Relaxed structures from a DFT study of SiHCl adsorbed on Co(0001)

They can include metastable forms and reference structures, such as a clean host or a free molecule. Learned potentials proposed many of the starting structures, and made any amorphous part.

A slab (ClCo64HSi, net moment 103.1 μB), relaxed in rev-vdW-DF2 with the first 32 atoms held:
67
Lattice="9.913 0 0 -4.9565 8.5849 0 0 0 22.5" pbc="T T F"
Co 0 1.431 6
Co 2.478 1.431 6
Co 4.957 1.431 6
Co 7.435 1.431 6
Co -1.239 3.577 6
Co 1.239 3.577 6
Co 3.717 3.577 6
Co 6.196 3.577 6
Co -2.478 5.723 6
Co 0 5.723 6
Co 2.478 5.723 6
Co 4.957 5.723 6
Co -3.717 7.87 6
Co -1.239 7.87 6
Co 1.239 7.87 6
Co 3.717 7.87 6
Co 1.239 0.715 8.001
Co 3.717 0.715 8.001
Co 6.196 0.715 8.001
Co 8.674 0.715 8.001
Co 0 2.862 8.001
Co 2.478 2.862 8.001
Co 4.957 2.862 8.001
Co 7.435 2.862 8.001
Co -1.239 5.008 8.001
Co 1.239 5.008 8.001
Co 3.717 5.008 8.001
Co 6.196 5.008 8.001
Co -2.478 7.154 8.001
Co 0 7.154 8.001
Co 2.478 7.154 8.001
Co 4.957 7.154 8.001
Co 0.009 1.424 10.039
Co 2.486 1.429 10.043
Co 4.966 1.429 10.037
Co 7.441 1.44 10.05
Co 1.243 3.574 10.042
Co 3.719 3.579 10.015
Co -2.474 5.722 10.04
Co 0.004 5.717 10.041
Co 2.484 5.719 10.04
Co 4.962 5.717 10.04
Co -3.71 7.866 10.041
Co -1.231 7.867 10.043
Co 1.248 7.859 10.015
Co 3.722 7.865 10.039
Co -1.242 3.567 10.056
Co 6.213 3.566 10.051
Co 1.254 0.712 11.981
Co 3.729 0.717 11.998
Co 6.203 0.667 11.985
Co 8.684 0.697 11.975
Co 0.022 2.854 11.975
Co 2.488 2.861 11.982
Co 4.921 2.885 11.984
Co -1.23 5.022 11.973
Co 1.246 5.007 11.982
Co 3.722 5.003 11.979
Co 6.19 5.018 11.977
Co -2.47 7.16 11.981
Co 0.008 7.157 11.981
Co 2.481 7.154 11.978
Co 4.962 7.152 11.979
Co 7.452 2.868 12.066
Si 5.731 1.875 13.795
Cl 7.534 2.911 14.561
H 5.131 1.519 15.12

A slab (ClCo64HSi, net moment 102.4 μB), relaxed in rev-vdW-DF2 with the first 32 atoms held:
67
Lattice="9.913 0 0 -4.9565 8.5849 0 0 0 22.5" pbc="T T F"
Co 0 1.431 6
Co 2.478 1.431 6
Co 4.957 1.431 6
Co 7.435 1.431 6
Co -1.239 3.577 6
Co 1.239 3.577 6
Co 3.717 3.577 6
Co 6.196 3.577 6
Co -2.478 5.723 6
Co 0 5.723 6
Co 2.478 5.723 6
Co 4.957 5.723 6
Co -3.717 7.87 6
Co -1.239 7.87 6
Co 1.239 7.87 6
Co 3.717 7.87 6
Co 1.239 0.715 8.001
Co 3.717 0.715 8.001
Co 6.196 0.715 8.001
Co 8.674 0.715 8.001
Co 0 2.862 8.001
Co 2.478 2.862 8.001
Co 4.957 2.862 8.001
Co 7.435 2.862 8.001
Co -1.239 5.008 8.001
Co 1.239 5.008 8.001
Co 3.717 5.008 8.001
Co 6.196 5.008 8.001
Co -2.478 7.154 8.001
Co 0 7.154 8.001
Co 2.478 7.154 8.001
Co 4.957 7.154 8.001
Co 0.007 1.43 10.036
Co 2.488 1.422 10.027
Co 4.955 1.42 10.028
Co 7.437 1.43 10.035
Co -1.234 3.577 10.035
Co 1.24 3.585 10.02
Co 6.203 3.584 10.019
Co -2.473 5.723 10.045
Co 0.003 5.723 10.046
Co 2.479 5.717 10.041
Co 4.963 5.717 10.042
Co -3.717 7.865 10.04
Co 1.245 7.866 10.042
Co 3.721 7.865 10.044
Co 3.721 3.58 10.056
Co -1.235 7.869 10.051
Co 1.238 0.714 11.974
Co 3.719 0.728 12.004
Co 6.2 0.713 11.975
Co 8.676 0.725 11.971
Co 2.415 2.829 11.983
Co 5.023 2.83 11.982
Co -0.001 2.86 11.973
Co 7.441 2.86 11.972
Co -1.237 5.006 11.981
Co 1.233 4.997 11.987
Co 6.207 4.997 11.986
Co -2.479 7.157 11.982
Co 0.005 7.157 11.983
Co 2.47 7.16 11.997
Co 4.97 7.163 11.998
Co 3.72 5.048 12.056
H 3.724 6.417 13.006
Si 3.72 3.482 13.642
Cl 3.71 3.507 15.696

A slab (ClCo64HSi, net moment 102.8 μB), relaxed in rev-vdW-DF2 with the first 32 atoms held:
67
Lattice="9.913 0 0 -4.9565 8.5849 0 0 0 22.5" pbc="T T F"
Co 0 1.431 6
Co 2.478 1.431 6
Co 4.957 1.431 6
Co 7.435 1.431 6
Co -1.239 3.577 6
Co 1.239 3.577 6
Co 3.717 3.577 6
Co 6.196 3.577 6
Co -2.478 5.723 6
Co 0 5.723 6
Co 2.478 5.723 6
Co 4.957 5.723 6
Co -3.717 7.87 6
Co -1.239 7.87 6
Co 1.239 7.87 6
Co 3.717 7.87 6
Co 1.239 0.715 8.001
Co 3.717 0.715 8.001
Co 6.196 0.715 8.001
Co 8.674 0.715 8.001
Co 0 2.862 8.001
Co 2.478 2.862 8.001
Co 4.957 2.862 8.001
Co 7.435 2.862 8.001
Co -1.239 5.008 8.001
Co 1.239 5.008 8.001
Co 3.717 5.008 8.001
Co 6.196 5.008 8.001
Co -2.478 7.154 8.001
Co 0 7.154 8.001
Co 2.478 7.154 8.001
Co 4.957 7.154 8.001
Co 0.014 1.43 10.017
Co 2.486 1.426 10.042
Co 4.964 1.427 10.038
Co 7.432 1.424 10.042
Co -1.236 3.574 10.039
Co 1.245 3.574 10.038
Co 3.725 3.573 10.042
Co 6.198 3.576 10.041
Co -2.473 5.72 10.038
Co 0.004 5.722 10.039
Co 2.485 5.712 10.017
Co 4.963 5.722 10.042
Co -3.713 7.864 10.042
Co -1.237 7.867 10.041
Co 1.243 7.875 10.042
Co 3.724 7.866 10.036
Co 1.245 0.713 11.973
Co 3.715 0.71 12.002
Co 8.719 0.749 11.98
Co 0.003 2.862 11.976
Co 2.474 2.864 11.98
Co 4.96 2.866 12.002
Co 7.445 2.862 11.989
Co -1.239 5.008 11.976
Co 1.24 5.005 11.976
Co 3.722 5.004 11.973
Co 6.195 5.008 11.974
Co 0.004 7.145 11.989
Co 2.472 7.098 11.979
Co -2.479 7.154 11.974
Co 4.946 7.16 12.007
Co 6.181 0.724 12.083
H 4.978 1.418 13.031
Si 2.598 8.515 13.673
Cl 2.617 8.503 15.725
